Relaxed structures from a DFT study of H on O's site in a stack of amorphous Al2O3 between TiN(001) electrodes with 5.2 more O per nm²

They can include metastable forms and reference structures, such as a clean host or a free molecule. Learned potentials proposed many of the starting structures, and made any amorphous part.

A periodic cell (Al68HN65O113Ti65), relaxed in r2SCAN:
312
Lattice="10.79 0 0 0 10.79 0 0.1492 -0.0123 27.499" pbc="T T T"
N 0.974 0.535 0.135
N 9.309 2.174 0.132
N 2.672 2.973 0.143
N 6.808 3.814 0.143
N 0.167 4.601 0.106
Ti 2.318 5.024 0.074
N 4.327 5.456 0.092
N 8.485 6.345 0.117
Ti 10.619 6.843 0.088
Ti 8.065 8.481 0.065
N 7.629 10.455 0.143
N 5.152 1.311 0.151
N 1.838 7.151 0.235
N 5.945 7.95 0.195
N 10.12 8.836 0.182
N 3.496 9.608 0.203
N 8.878 4.229 2.139
N 9.71 0.096 2.2
Ti 0.984 0.527 2.227
N 3.076 0.908 2.207
Ti 5.15 1.335 2.212
N 7.22 1.74 2.204
Ti 9.302 2.128 2.217
N 0.589 2.569 2.183
Ti 2.691 2.964 2.224
N 4.736 3.392 2.231
Ti 6.773 3.788 2.213
Ti 0.18 4.6 2.188
N 2.249 5.05 2.185
Ti 4.335 5.457 2.238
N 6.391 5.888 2.167
Ti 8.453 6.312 2.193
N 10.546 6.727 2.189
N 3.905 7.545 2.227
Ti 5.932 7.97 2.226
N 8.046 8.393 2.18
N 1.417 9.23 2.221
Ti 3.491 9.632 2.238
N 5.56 10.044 2.212
Ti 7.634 10.48 2.236
Ti 1.868 7.154 2.255
Ti 10.133 8.854 2.26
Ti 9.715 0.085 4.335
N 0.998 0.495 4.327
N 5.152 1.319 4.326
Ti 7.223 1.738 4.35
N 9.301 2.15 4.315
Ti 0.589 2.572 4.349
N 2.66 2.982 4.322
N 6.806 3.813 4.324
N 0.172 4.646 4.306
Ti 2.242 5.061 4.312
N 4.32 5.471 4.349
Ti 6.394 5.882 4.317
N 8.468 6.307 4.314
Ti 10.54 6.722 4.296
N 1.827 7.136 4.348
N 5.979 7.963 4.338
Ti 8.052 8.382 4.312
Ti 1.41 9.207 4.334
N 3.488 9.62 4.338
Ti 5.564 10.036 4.349
N 7.641 10.457 4.339
Ti 3.081 0.899 4.35
Ti 4.737 3.395 4.376
Ti 8.887 4.235 4.357
Ti 3.901 7.551 4.37
N 10.127 8.8 4.352
Ti 0.996 0.465 6.434
Ti 5.157 1.294 6.425
Ti 9.323 2.114 6.422
Ti 2.647 2.976 6.416
Ti 0.179 4.678 6.419
Ti 8.492 6.352 6.425
N 10.533 6.726 6.444
Ti 6.004 7.965 6.434
Ti 3.484 9.61 6.429
Ti 7.662 10.433 6.436
N 9.721 0.07 6.468
N 3.074 0.896 6.484
N 7.234 1.731 6.488
N 0.588 2.571 6.482
N 4.728 3.393 6.487
Ti 6.804 3.824 6.451
N 8.891 4.231 6.46
N 2.237 5.062 6.478
Ti 4.303 5.489 6.468
N 6.404 5.89 6.487
Ti 1.783 7.141 6.459
N 3.905 7.548 6.503
N 8.057 8.384 6.493
Ti 10.119 8.796 6.47
N 1.407 9.203 6.475
N 5.572 10.029 6.48
N 1.036 0.49 8.489
N 5.144 1.311 8.494
N 9.322 2.16 8.488
N 2.648 2.96 8.494
N 6.833 3.809 8.524
Ti 8.945 4.208 8.475
N 4.323 5.485 8.529
N 8.459 6.317 8.525
N 1.788 7.122 8.488
N 6.008 7.95 8.522
N 10.1 8.791 8.546
N 3.493 9.607 8.502
Ti 7.259 1.694 8.65
Ti 4.641 3.32 8.58
N 0.16 4.676 8.552
N 7.654 10.462 8.558
Ti 3.07 0.856 8.689
Ti 0.633 2.548 8.659
Ti 2.151 5.105 8.739
Ti 6.483 5.914 8.707
Ti 3.935 7.584 8.665
Ti 1.415 9.174 8.815
Ti 5.555 10.037 8.752
Ti 9.777 0.095 8.889
Ti 8.01 8.439 8.871
Ti 10.436 6.76 8.999
O 7.211 2.044 10.475
O 4.72 3.58 10.479
H 8.957 4.153 10.453
O 2.471 5.169 10.522
O 6.292 5.513 10.529
O 3.922 7.301 10.541
O 1.572 8.98 10.522
O 5.503 9.931 10.546
O 10.026 0.174 10.567
O 3.129 0.909 10.609
O 0.63 2.595 10.584
O 10.105 6.875 10.718
Al 6.487 3.692 10.818
Al 4.359 5.506 10.752
O 7.882 8.527 10.801
Al 10.095 3.436 11.461
Al 1.997 1.881 11.642
Al 2.644 8.092 11.576
Al 4.366 0.142 11.752
Al 9.225 7.947 11.845
Al 6.838 9.655 11.932
Al 7.334 1.506 12.225
O 2.644 3.368 12.291
Al 1.916 5.004 12.3
Al 10.111 0.049 12.39
O 9.054 2.351 12.403
O 3.584 9.383 12.364
O 8.271 10.702 12.353
O 5.985 0.36 12.483
O 6.301 3.099 12.513
O 0.161 4.572 12.46
O 4.428 5.229 12.508
O 10.422 9.072 12.528
O 1.971 6.8 12.556
O 1.029 0.875 12.698
Al 4.432 3.309 12.758
O 3.982 1.463 12.97
O 6.038 8.597 13.226
O 8.596 7.772 13.521
Al 4.385 8.772 13.816
O 10.008 0.573 14.225
Al 9.274 2.491 14.171
Al 10.401 8.338 14.167
O 8.938 4.276 14.317
O 1.909 4.962 14.318
Al 4.812 5.65 14.266
Al 10.767 4.66 14.352
O 10.692 6.554 14.45
Al 1.943 6.865 14.443
O 3.826 7.187 14.389
O 1.451 8.633 14.413
Al 0.956 1.277 14.491
O 4.4 3.884 14.527
O 6.534 6.126 14.497
Al 7.102 7.971 14.52
O 0.154 2.853 14.585
Al 4.002 1.054 14.703
O 2.558 2.025 14.933
O 3.824 10.066 14.936
O 7.97 1.628 14.988
Al 2.79 3.717 15.281
Al 7.803 5.164 15.276
O 7.391 9.724 15.305
Al 8.834 10.722 15.393
O 9.857 9.103 15.677
Al 2.243 9.543 15.655
O 1.312 0.193 15.897
O 5.194 1.496 15.929
Al 6.738 2.294 15.977
O 1.516 6.847 16.216
O 6.076 7.972 16.185
O 6.947 3.995 16.271
O 8.67 6.353 16.313
Al 10.529 6.459 16.284
O 10.694 4.722 16.364
O 4.345 5.555 16.522
O 2.341 3.715 17.031
Al 6.886 9.372 16.967
O 8.882 0.132 17.236
Al 5.441 6.692 17.17
O 2.768 8.834 17.21
Al 0.602 3.651 17.525
Al 9.783 9.262 17.463
Al 1.305 0.708 17.647
O 10.797 1.982 17.566
O 6.955 1.916 17.733
O 3.274 0.874 17.815
Al 5.085 1.436 17.823
Al 1.705 7.443 17.827
O 10.504 7.484 17.846
Al 3.6 4.705 17.9
O 8.132 8.532 17.946
Al 8.267 6.756 18
O 0.53 9.909 18.037
O 5.648 10.213 17.986
Al 6.851 3.858 18.146
O 6.724 5.879 18.14
O 4.856 3.344 18.175
Al 4.119 9.263 18.21
Al 8.994 1.691 18.27
O 8.711 3.55 18.372
O 2.339 5.907 18.505
O 4.708 7.607 18.5
O 0.365 3.978 19.331
O 9.172 6.173 19.47
O 1.46 0.731 19.552
Al 3.192 1.029 19.614
O 1.42 7.878 19.633
O 5.02 1.275 19.747
Al 9.438 4.418 19.7
O 4.311 5.28 19.785
Al 0.923 9.804 19.789
O 3.722 9.913 19.819
O 6.612 3.797 19.905
Al 10.432 7.437 19.897
O 9.19 1.244 20.037
Al 4.846 3.362 20.139
Al 5.268 6.899 20.096
O 9.979 9.216 20.092
O 3.053 2.78 20.181
Al 2.75 6.291 20.183
Al 5.635 10.314 20.249
O 6.2 8.529 20.377
Al 1.519 3.486 20.629
Al 8.818 10.344 21.012
O 3.743 7.475 21.091
O 7.09 0.167 21.185
O 1.856 5.149 21.214
O 8.904 3.908 21.328
O 6.531 6.207 21.269
O 1.654 9.793 21.425
Al 6.891 4.396 21.535
Al 9.63 2.126 21.646
O 10.633 6.86 21.64
Al 3.376 9.179 21.615
Al 6.956 7.857 21.816
O 0.55 2.674 21.855
O 5.33 3.466 21.924
O 4.886 10.101 21.938
O 8.474 8.701 22.043
O 9.881 0.334 22.252
Al 0.927 5.77 22.54
Al 6.026 0.405 22.69
Al 0.651 10.456 22.736
Al 9.737 7.798 22.868
O 7.277 4.638 23.282
O 4.713 1.378 23.439
O 9.026 2.454 23.397
O 1.622 0.922 23.528
Al 4.493 3.326 23.537
O 2.752 3.514 23.456
O 6.408 7.739 23.517
O 0.217 8.877 23.493
O 3.027 9.437 23.474
Al 1.235 2.713 23.617
Al 9.007 4.328 23.625
O 0.136 4.572 23.611
O 1.998 6.726 23.575
O 9.013 6.444 23.725
O 4.678 5.287 23.801
O 7.33 10.636 23.803
Al 3.294 0.379 23.985
Al 6.276 5.953 23.98
Al 1.813 8.377 24.215
Al 8.529 1.079 24.436
Al 3.238 5.865 24.564
Al 6.955 9.051 24.634
O 0.689 2.871 25.438
O 4.875 3.31 25.402
O 9.717 0.254 25.457
O 9.195 4.516 25.522
Al 0.339 4.756 25.501
Al 8.749 6.474 25.515
O 3.788 7.29 25.515
O 7.451 1.815 25.614
O 6.909 6.014 25.623
O 8.233 8.291 25.616
O 5.676 9.713 25.617
O 3.254 0.754 25.671
O 2.14 5.086 25.696
O 10.628 6.547 25.753
O 1.576 9.088 25.75
Ti 4.893 3.355 27.109
Ti 9.863 0.095 27.212
Ti 7.336 1.706 27.338
Ti 0.758 2.506 27.268
Ti 3.995 7.533 27.259
Ti 3.244 0.898 27.38
Ti 5.656 9.989 27.352
Ti 8.972 4.127 27.488
Ti 6.484 5.901 27.478
Ti 1.567 9.249 27.463

A periodic cell (Al68HN65O113Ti65), relaxed in r2SCAN:
312
Lattice="10.79 0 0 0 10.79 0 0.1492 -0.0123 27.499" pbc="T T T"
Ti 8.827 4.144 0.005
N 0.978 0.537 0.134
N 5.156 1.313 0.148
N 9.313 2.174 0.132
N 2.676 2.975 0.141
N 6.811 3.816 0.14
N 0.173 4.604 0.105
Ti 2.323 5.024 0.072
N 4.331 5.459 0.088
N 8.489 6.347 0.114
Ti 10.627 6.845 0.089
Ti 8.07 8.483 0.067
N 7.633 10.457 0.141
N 1.842 7.153 0.233
N 5.948 7.952 0.19
N 10.124 8.837 0.182
N 3.5 9.61 0.2
N 8.884 4.229 2.138
N 9.716 0.097 2.199
Ti 0.988 0.528 2.227
N 3.081 0.909 2.204
Ti 5.154 1.336 2.208
N 7.225 1.742 2.201
Ti 9.309 2.13 2.217
N 0.593 2.571 2.178
Ti 2.696 2.964 2.222
N 4.74 3.393 2.226
Ti 6.777 3.789 2.213
Ti 0.185 4.601 2.191
N 2.255 5.051 2.182
Ti 4.34 5.458 2.236
N 6.396 5.889 2.162
Ti 8.458 6.315 2.192
N 10.551 6.728 2.187
N 3.91 7.546 2.222
Ti 5.936 7.971 2.221
N 8.051 8.395 2.177
N 1.421 9.231 2.22
Ti 3.497 9.634 2.236
N 5.565 10.045 2.208
Ti 7.638 10.482 2.234
Ti 1.873 7.155 2.253
Ti 10.138 8.856 2.259
Ti 9.72 0.09 4.335
N 1.002 0.497 4.325
N 5.158 1.321 4.32
Ti 7.231 1.74 4.346
N 9.306 2.152 4.319
Ti 0.595 2.574 4.343
N 2.666 2.983 4.322
N 6.811 3.813 4.324
Ti 8.888 4.235 4.342
N 0.175 4.646 4.311
Ti 2.245 5.06 4.31
N 4.325 5.471 4.343
Ti 6.402 5.883 4.315
N 8.474 6.307 4.314
Ti 10.545 6.72 4.295
N 1.831 7.135 4.346
N 5.984 7.964 4.329
Ti 8.06 8.381 4.307
Ti 1.414 9.207 4.332
N 3.493 9.621 4.33
Ti 5.57 10.038 4.348
N 7.647 10.458 4.335
Ti 3.084 0.902 4.35
Ti 4.744 3.396 4.365
Ti 3.905 7.549 4.367
N 10.132 8.802 4.352
Ti 0.991 0.468 6.433
Ti 5.167 1.303 6.418
Ti 9.331 2.126 6.426
Ti 2.657 2.983 6.418
Ti 0.174 4.671 6.422
Ti 8.504 6.347 6.426
N 10.537 6.724 6.446
Ti 6.014 7.968 6.42
Ti 3.486 9.607 6.416
Ti 7.676 10.435 6.43
N 9.726 0.073 6.472
N 3.079 0.898 6.476
N 7.243 1.73 6.48
N 0.594 2.575 6.479
N 4.738 3.393 6.49
Ti 6.815 3.82 6.451
N 8.896 4.231 6.481
N 2.24 5.061 6.478
Ti 4.311 5.481 6.46
N 6.41 5.892 6.473
Ti 1.782 7.135 6.454
N 3.909 7.546 6.491
N 8.065 8.385 6.486
Ti 10.123 8.797 6.469
N 1.41 9.202 6.471
N 5.578 10.03 6.477
N 1.036 0.483 8.479
N 5.155 1.309 8.481
N 9.337 2.17 8.508
N 2.683 2.968 8.477
N 6.819 3.799 8.503
Ti 8.92 4.195 8.545
N 4.328 5.483 8.519
N 8.464 6.324 8.516
N 1.792 7.118 8.483
N 6.013 7.959 8.502
N 3.498 9.603 8.487
Ti 3.082 0.85 8.633
Ti 4.673 3.328 8.617
N 0.154 4.669 8.569
Ti 3.928 7.59 8.632
N 10.102 8.796 8.56
N 7.665 10.454 8.55
Ti 7.245 1.671 8.651
Ti 0.649 2.567 8.693
Ti 2.17 5.103 8.739
Ti 6.479 5.951 8.675
Ti 5.564 10.022 8.714
Ti 1.41 9.173 8.803
Ti 9.792 0.115 8.901
Ti 8.027 8.446 8.871
Ti 10.438 6.734 9.009
H 8.463 4.158 10.443
O 3.188 0.836 10.55
O 7.183 1.954 10.46
O 0.889 2.574 10.536
O 4.847 3.62 10.521
O 2.515 5.185 10.521
O 6.301 5.605 10.481
O 3.926 7.319 10.515
O 1.564 8.978 10.516
O 5.533 9.905 10.541
O 10.018 0.247 10.601
Al 6.733 3.768 10.747
Al 4.422 5.552 10.734
O 10.11 6.834 10.732
O 7.878 8.504 10.806
Al 2.633 8.06 11.542
Al 4.378 0.047 11.691
Al 2.332 1.854 11.742
Al 9.209 7.897 11.843
Al 10.642 2.799 11.927
Al 6.796 9.624 11.924
Al 7.289 1.478 12.197
O 2.799 3.447 12.286
Al 1.922 5.002 12.273
O 3.568 9.336 12.348
O 8.196 10.666 12.353
Al 9.983 10.781 12.395
O 5.922 0.362 12.527
O 9.052 2.267 12.467
O 6.393 3.116 12.498
O 0.238 4.395 12.519
O 4.546 5.339 12.506
O 1.961 6.781 12.55
O 10.41 9.049 12.487
O 0.86 1.306 12.644
Al 4.582 3.482 12.664
O 3.781 1.33 12.874
O 6.018 8.601 13.248
O 8.59 7.798 13.539
Al 4.356 8.773 13.818
O 10.085 0.352 14.209
Al 9.091 2.668 14.197
Al 10.392 8.368 14.162
O 8.902 4.408 14.293
O 1.916 4.966 14.348
Al 4.811 5.695 14.29
Al 10.777 4.676 14.386
O 10.7 6.564 14.427
Al 1.919 6.878 14.434
O 3.794 7.202 14.41
O 1.437 8.662 14.386
Al 0.865 1.307 14.546
O 4.447 3.899 14.478
O 6.518 6.175 14.549
Al 7.096 8.005 14.539
Al 3.934 1.052 14.645
O 10.769 2.827 14.663
O 2.5 2.071 14.873
O 3.791 10.071 14.924
O 8.002 1.599 15.025
Al 2.847 3.74 15.267
Al 7.773 5.215 15.318
O 7.415 9.729 15.336
Al 8.881 10.691 15.421
O 9.867 9.018 15.743
Al 2.225 9.536 15.663
O 1.33 0.215 15.909
O 5.14 1.506 15.871
Al 6.707 2.259 15.963
O 6.959 3.964 16.244
O 1.488 6.911 16.211
O 6.05 8.004 16.203
O 8.666 6.378 16.338
Al 10.509 6.514 16.279
O 10.702 4.762 16.362
O 4.343 5.552 16.499
O 2.358 3.723 17.011
Al 6.882 9.375 16.99
Al 5.435 6.694 17.163
O 2.785 8.836 17.211
O 8.932 0.133 17.254
Al 0.624 3.677 17.514
Al 9.794 9.249 17.524
O 10.834 1.996 17.571
Al 1.331 0.711 17.666
O 6.901 1.895 17.708
O 3.259 0.901 17.823
Al 5.056 1.443 17.812
Al 1.701 7.458 17.834
Al 3.603 4.713 17.901
O 10.503 7.473 17.894
Al 8.251 6.758 18.026
O 8.12 8.537 17.978
O 0.57 9.895 18.038
O 5.638 10.217 17.992
Al 6.841 3.825 18.13
O 6.72 5.859 18.103
O 4.848 3.349 18.162
Al 4.129 9.245 18.222
Al 9.063 1.685 18.276
O 8.706 3.517 18.355
O 2.338 5.913 18.487
O 4.708 7.59 18.508
O 0.361 3.987 19.321
O 9.152 6.158 19.482
O 1.46 0.729 19.568
Al 3.19 1.034 19.629
O 1.432 7.866 19.648
O 5.012 1.282 19.748
Al 9.426 4.4 19.686
O 4.301 5.28 19.778
Al 0.938 9.797 19.799
O 3.718 9.914 19.818
O 6.608 3.798 19.89
Al 10.432 7.421 19.9
O 9.211 1.235 20.034
Al 4.843 3.365 20.139
Al 5.257 6.896 20.113
O 9.981 9.214 20.063
O 3.048 2.788 20.178
Al 2.736 6.304 20.175
Al 5.636 10.322 20.25
O 6.194 8.529 20.379
Al 1.514 3.493 20.628
Al 8.824 10.339 21.01
O 3.742 7.473 21.095
O 7.096 0.169 21.18
O 1.848 5.157 21.204
O 8.892 3.883 21.305
O 6.536 6.203 21.26
O 1.657 9.785 21.434
Al 6.902 4.387 21.526
O 10.632 6.86 21.642
Al 3.38 9.178 21.627
Al 9.634 2.123 21.651
Al 6.965 7.854 21.811
O 0.551 2.679 21.853
O 5.336 3.467 21.919
O 4.888 10.108 21.935
O 8.486 8.698 22.027
O 9.89 0.328 22.247
Al 0.927 5.77 22.543
Al 6.032 0.406 22.693
Al 0.657 10.452 22.748
Al 9.741 7.798 22.876
O 7.286 4.637 23.274
O 4.718 1.381 23.436
O 9.03 2.45 23.398
O 2.756 3.52 23.445
O 1.629 0.925 23.524
Al 4.498 3.33 23.537
O 6.416 7.74 23.509
O 0.224 8.872 23.499
O 3.034 9.437 23.478
Al 1.24 2.717 23.622
O 0.135 4.572 23.611
O 2.003 6.724 23.57
Al 9.007 4.322 23.652
O 9.012 6.447 23.728
O 4.685 5.291 23.795
O 7.337 10.632 23.799
Al 3.3 0.382 23.989
Al 6.285 5.953 23.977
Al 1.826 8.371 24.226
Al 8.531 1.077 24.443
Al 3.244 5.865 24.562
Al 6.957 9.049 24.636
O 0.694 2.873 25.437
O 4.878 3.314 25.398
O 9.723 0.253 25.454
O 9.2 4.517 25.525
Al 0.343 4.756 25.507
Al 8.754 6.476 25.521
O 3.779 7.297 25.509
O 7.451 1.816 25.611
O 6.913 6.015 25.619
O 8.238 8.293 25.614
O 5.676 9.715 25.612
O 3.258 0.761 25.67
O 2.145 5.086 25.692
O 10.634 6.549 25.751
O 1.577 9.099 25.751
Ti 4.898 3.356 27.106
Ti 9.867 0.097 27.212
Ti 7.341 1.709 27.338
Ti 0.761 2.507 27.273
Ti 3.997 7.537 27.257
Ti 5.659 9.991 27.35
Ti 3.247 0.901 27.381
Ti 6.486 5.901 27.476
Ti 1.57 9.253 27.466

A periodic cell (Al68HN65O113Ti65), relaxed in r2SCAN:
312
Lattice="10.79 0 0 0 10.79 0 0.1492 -0.0123 27.499" pbc="T T T"
Ti 8.824 4.152 0.001
N 0.975 0.551 0.138
N 5.151 1.326 0.147
N 9.312 2.189 0.13
N 2.673 2.989 0.147
N 6.806 3.83 0.137
N 0.172 4.615 0.106
Ti 2.321 5.04 0.075
N 4.326 5.475 0.091
N 8.488 6.36 0.114
Ti 10.622 6.86 0.089
Ti 8.067 8.497 0.067
N 7.629 10.47 0.137
N 1.84 7.167 0.236
N 5.945 7.965 0.193
N 10.121 8.851 0.181
N 3.497 9.624 0.204
N 8.881 4.245 2.134
N 9.713 0.111 2.197
Ti 0.987 0.546 2.231
N 3.077 0.925 2.21
Ti 5.151 1.35 2.212
N 7.221 1.757 2.19
Ti 9.304 2.141 2.216
N 0.592 2.586 2.185
Ti 2.694 2.982 2.225
N 4.735 3.41 2.227
Ti 6.772 3.803 2.208
Ti 0.184 4.615 2.188
N 2.251 5.067 2.189
Ti 4.336 5.476 2.241
N 6.392 5.906 2.164
Ti 8.456 6.332 2.191
N 10.549 6.743 2.187
N 3.906 7.563 2.229
Ti 5.931 7.99 2.223
N 8.047 8.41 2.177
N 1.419 9.247 2.224
Ti 3.493 9.648 2.24
N 5.561 10.06 2.208
Ti 7.634 10.495 2.231
Ti 1.869 7.169 2.257
Ti 10.135 8.872 2.26
Ti 9.714 0.103 4.333
N 1 0.513 4.329
N 5.155 1.339 4.327
Ti 7.225 1.752 4.324
N 9.302 2.168 4.313
N 2.664 3.001 4.329
N 6.809 3.83 4.31
Ti 8.891 4.252 4.343
N 0.174 4.665 4.304
Ti 2.245 5.077 4.322
Ti 6.397 5.903 4.315
N 8.471 6.326 4.308
Ti 10.54 6.741 4.295
N 1.83 7.155 4.349
N 5.98 7.982 4.334
Ti 8.052 8.4 4.306
Ti 1.413 9.229 4.337
N 3.49 9.642 4.339
Ti 5.566 10.059 4.347
N 7.642 10.477 4.338
Ti 3.083 0.92 4.355
Ti 0.592 2.588 4.354
Ti 4.74 3.413 4.367
N 4.322 5.489 4.352
Ti 3.905 7.571 4.377
N 10.128 8.819 4.351
Ti 0.991 0.488 6.434
Ti 5.178 1.327 6.424
Ti 9.303 2.132 6.419
Ti 2.668 2.993 6.434
Ti 6.809 3.829 6.428
N 8.895 4.249 6.449
Ti 0.181 4.693 6.415
Ti 8.495 6.368 6.413
N 10.533 6.745 6.442
Ti 6.01 7.993 6.433
Ti 3.487 9.638 6.431
N 9.72 0.092 6.47
N 3.08 0.921 6.491
N 7.238 1.751 6.458
N 0.591 2.59 6.484
N 4.738 3.416 6.496
N 2.243 5.082 6.489
Ti 4.313 5.504 6.47
N 6.406 5.912 6.476
Ti 1.78 7.166 6.458
N 3.908 7.57 6.507
N 8.058 8.406 6.486
Ti 10.115 8.817 6.465
N 1.407 9.227 6.477
N 5.573 10.056 6.481
Ti 7.66 10.467 6.45
N 1.032 0.513 8.494
N 5.153 1.344 8.504
N 9.32 2.186 8.492
N 2.665 2.982 8.502
N 6.846 3.832 8.459
Ti 8.928 4.224 8.472
N 0.16 4.693 8.544
N 8.462 6.334 8.512
N 1.781 7.139 8.483
N 6.007 7.984 8.508
N 10.096 8.811 8.542
N 3.494 9.635 8.505
N 7.651 10.466 8.537
Ti 0.628 2.56 8.634
Ti 4.726 3.347 8.635
N 4.33 5.511 8.555
Ti 3.94 7.627 8.633
Ti 3.078 0.895 8.679
Ti 2.132 5.113 8.682
Ti 6.499 5.914 8.679
Ti 5.564 10.067 8.747
Ti 7.247 1.769 8.785
Ti 1.409 9.202 8.805
Ti 9.762 0.112 8.881
Ti 8.004 8.458 8.858
Ti 10.434 6.776 8.984
H 8.953 4.159 10.435
O 7.206 1.867 10.509
O 4.812 3.666 10.508
O 2.443 5.161 10.519
O 6.335 5.716 10.532
O 3.886 7.328 10.541
O 1.548 9.002 10.52
O 5.492 9.94 10.549
O 9.998 0.18 10.568
O 3.134 0.932 10.623
O 0.613 2.604 10.582
Al 4.25 5.556 10.658
O 10.107 6.879 10.711
O 7.874 8.535 10.795
Al 10.034 3.397 11.424
Al 6.18 4.281 11.527
Al 1.957 1.883 11.614
Al 2.608 8.099 11.563
Al 4.352 0.122 11.75
Al 9.217 7.951 11.824
Al 6.819 9.637 11.927
Al 7.306 1.47 12.244
Al 1.789 4.982 12.232
O 2.621 3.378 12.298
Al 10.087 0.036 12.379
O 9.027 2.323 12.413
O 0.076 4.545 12.446
O 3.561 9.369 12.372
O 8.251 10.668 12.395
O 5.953 0.32 12.53
O 4.752 5.116 12.458
O 1.978 6.757 12.533
O 10.417 9.062 12.526
O 1.014 0.869 12.686
O 6.291 3.011 12.711
Al 4.331 3.209 12.872
O 3.951 1.424 13.01
O 6.031 8.554 13.22
O 8.594 7.751 13.509
Al 4.377 8.727 13.799
O 10.007 0.551 14.226
Al 9.276 2.454 14.172
Al 10.384 8.319 14.156
O 8.918 4.242 14.323
Al 10.73 4.641 14.341
O 1.846 4.937 14.291
O 10.676 6.534 14.443
Al 1.923 6.829 14.42
O 3.815 7.127 14.351
O 1.447 8.597 14.394
Al 0.942 1.234 14.482
Al 4.819 5.619 14.451
O 6.553 6.092 14.514
Al 7.106 7.957 14.514
O 0.16 2.831 14.584
O 4.29 3.892 14.556
Al 3.985 0.985 14.74
O 2.54 1.972 14.943
O 7.989 1.599 15.021
O 3.822 10.004 14.95
Al 2.667 3.671 15.261
Al 7.815 5.138 15.308
O 7.393 9.701 15.301
Al 8.835 10.698 15.395
O 9.857 9.08 15.676
Al 2.231 9.49 15.655
O 1.307 0.146 15.891
O 5.19 1.478 15.926
Al 6.74 2.262 15.983
O 1.52 6.826 16.204
O 6.079 7.954 16.18
O 6.929 3.967 16.269
O 8.679 6.334 16.318
Al 10.533 6.442 16.277
O 10.685 4.701 16.358
O 4.402 5.569 16.485
O 2.324 3.718 17.017
Al 6.889 9.357 16.964
O 8.88 0.105 17.242
Al 5.48 6.695 17.205
O 2.771 8.803 17.216
Al 0.585 3.632 17.53
Al 9.785 9.24 17.468
Al 1.308 0.682 17.641
O 10.798 1.957 17.556
O 6.949 1.897 17.739
O 3.267 0.866 17.806
Al 5.083 1.419 17.827
Al 1.696 7.424 17.823
O 10.505 7.462 17.836
Al 3.61 4.696 17.859
O 8.13 8.511 17.945
Al 8.293 6.739 18.008
O 0.538 9.881 18.036
O 5.642 10.2 17.965
Al 6.853 3.837 18.149
O 6.753 5.854 18.134
O 4.851 3.344 18.162
Al 4.122 9.247 18.214
Al 8.995 1.667 18.272
O 8.714 3.53 18.362
O 2.372 5.901 18.481
O 4.728 7.598 18.516
O 0.366 3.964 19.327
O 1.459 0.716 19.544
O 9.187 6.156 19.478
Al 3.189 1.021 19.611
O 1.418 7.843 19.634
O 5.017 1.263 19.736
Al 9.437 4.396 19.699
O 4.319 5.28 19.792
Al 0.92 9.793 19.792
O 3.721 9.904 19.817
O 6.607 3.787 19.902
Al 10.434 7.422 19.926
O 9.192 1.228 20.034
Al 4.837 3.379 20.142
Al 5.262 6.899 20.13
O 9.977 9.201 20.084
O 3.052 2.773 20.175
Al 2.748 6.288 20.173
Al 5.632 10.311 20.267
O 6.198 8.527 20.396
Al 1.52 3.481 20.634
Al 8.819 10.335 21.018
O 3.736 7.472 21.095
O 7.089 0.164 21.192
O 1.848 5.15 21.2
O 8.892 3.885 21.314
O 6.542 6.202 21.273
O 1.65 9.78 21.424
Al 6.899 4.383 21.537
Al 3.372 9.177 21.627
Al 9.629 2.118 21.652
O 10.633 6.857 21.658
Al 6.971 7.851 21.826
O 0.547 2.674 21.853
O 5.328 3.468 21.923
O 4.877 10.111 21.942
O 8.486 8.697 22.045
O 9.89 0.327 22.246
Al 0.936 5.765 22.546
Al 6.025 0.406 22.702
Al 0.656 10.449 22.746
Al 9.742 7.796 22.891
O 7.281 4.63 23.284
O 4.714 1.383 23.443
O 9.031 2.451 23.401
O 2.749 3.517 23.439
O 1.624 0.925 23.523
Al 4.491 3.331 23.54
O 6.41 7.741 23.518
O 0.224 8.873 23.505
O 3.023 9.441 23.477
Al 1.234 2.716 23.623
O 0.135 4.573 23.613
O 2.006 6.727 23.571
Al 9.006 4.324 23.654
O 9.003 6.445 23.733
O 4.681 5.295 23.798
O 7.333 10.636 23.807
Al 3.293 0.384 23.992
Al 6.284 5.952 23.982
Al 1.825 8.372 24.233
Al 8.525 1.084 24.449
Al 3.247 5.877 24.57
Al 6.952 9.053 24.642
O 0.695 2.88 25.44
O 4.868 3.322 25.401
O 9.721 0.262 25.457
O 9.2 4.522 25.528
Al 0.343 4.764 25.509
Al 8.749 6.482 25.526
O 3.775 7.313 25.51
O 7.446 1.828 25.614
O 6.909 6.021 25.624
O 8.236 8.3 25.615
O 5.669 9.723 25.613
O 3.249 0.769 25.673
O 2.145 5.094 25.694
O 10.633 6.558 25.75
O 1.576 9.109 25.754
Ti 4.894 3.369 27.109
Ti 9.864 0.11 27.214
Ti 7.335 1.721 27.342
Ti 0.76 2.518 27.274
Ti 3.994 7.551 27.259
Ti 3.245 0.914 27.383
Ti 5.655 10.005 27.351
Ti 6.482 5.913 27.481
Ti 1.567 9.267 27.469
